Relaxed structures: In0.375Ga0.625As0.875Sb0.125/Al0.625Ga0.375As0.5Sb0.5 on InP(001)

Each layer is strained to the substrate's lattice, and an alloy is one quasirandom cell.

A superlattice of the two layers (Al13As34Ga26In9Sb14), relaxed in r2SCAN:
96
Lattice="8.3226 0 0 0 8.3226 0 0 0 35.317" pbc="T T T"
Ga 4.157 4.225 0.724
In 0.007 4.16 0.829
In 4.126 8.258 0.789
In 0.039 0.003 0.878
As 6.114 4.172 2.235
As 2.211 4.171 2.28
As 6.219 0.008 2.36
As 2.108 0.003 2.458
Ga 6.207 6.217 3.641
Ga 2.14 2.133 3.744
Ga 6.186 2.122 3.664
Ga 2.125 6.201 3.723
As 8.285 2.195 5.01
As 8.29 6.141 4.972
As 4.206 6.236 5.091
As 4.206 2.088 5.159
Ga 4.252 4.196 6.497
Ga 8.22 4.195 6.459
Ga 4.251 8.286 6.5
In 8.241 8.305 6.475
Sb 2.067 4.229 7.945
As 6.242 4.248 7.936
As 6.143 8.23 8.05
Sb 2.18 8.249 8.074
In 6.199 2.117 9.489
Ga 6.205 6.198 9.474
In 2.116 2.126 9.709
Ga 2.109 6.19 9.653
As 8.278 6.226 10.886
As 4.201 6.12 11.017
As 8.257 2.079 11.089
As 4.225 2.2 11.215
Ga 4.193 4.207 12.618
In 8.295 4.21 12.574
In 4.199 8.275 12.563
In 8.283 8.258 12.554
As 2.163 4.187 14.053
As 6.162 4.194 14.114
As 2.076 8.302 14.087
As 6.245 8.302 14.186
Ga 2.086 2.077 15.422
Ga 6.238 2.102 15.484
Ga 2.098 6.249 15.451
Ga 6.227 6.23 15.524
As 0.023 2.091 16.839
As 4.139 2.068 16.832
As 0.027 6.24 16.838
As 4.136 6.252 16.868
Ga 4.15 0.008 18.23
Ga 0.085 4.178 18.203
Al 4.069 4.15 18.174
Al 0.012 8.312 18.224
As 2.096 4.173 19.632
As 2.085 8.318 19.608
As 6.236 8.304 19.603
Sb 6.235 4.164 19.679
Ga 2.085 2.076 20.974
Al 2.158 6.258 21.016
Ga 6.243 1.944 21.08
Ga 6.167 6.363 21.141
As 4.115 6.297 22.534
Sb 0.037 2.036 22.604
Sb 4.129 2.05 22.598
Sb 0.032 6.287 22.601
Al 4.154 4.307 23.99
Al 8.315 4.164 24.14
Al 4.05 8.2 24.112
Ga 0.12 8.32 24.24
Sb 2.122 4.192 25.667
Sb 6.189 4.207 25.672
As 2.13 8.275 25.664
Sb 6.218 8.289 25.65
Al 2.192 1.954 27.095
Al 6.113 2.074 27.21
Al 2.086 6.353 27.207
Al 6.251 6.261 27.322
Sb 0.028 2.047 28.636
As 4.114 2.035 28.631
As 0.044 6.298 28.643
As 4.13 6.281 28.619
Al 4.051 4.165 29.926
Ga 0.123 4.273 30.049
Ga 4.157 8.308 30.068
Al 0.009 8.216 30.198
Sb 6.216 4.191 31.442
As 2.136 4.203 31.465
As 2.137 8.283 31.512
As 6.191 8.263 31.513
Ga 2.111 2.095 32.803
Ga 6.229 1.993 32.877
Al 2.222 6.229 32.93
Ga 6.098 6.296 33.027
Sb 0.03 2.059 34.364
Sb 4.147 2.144 34.439
Sb 0.019 6.263 34.38
As 4.126 6.174 34.506
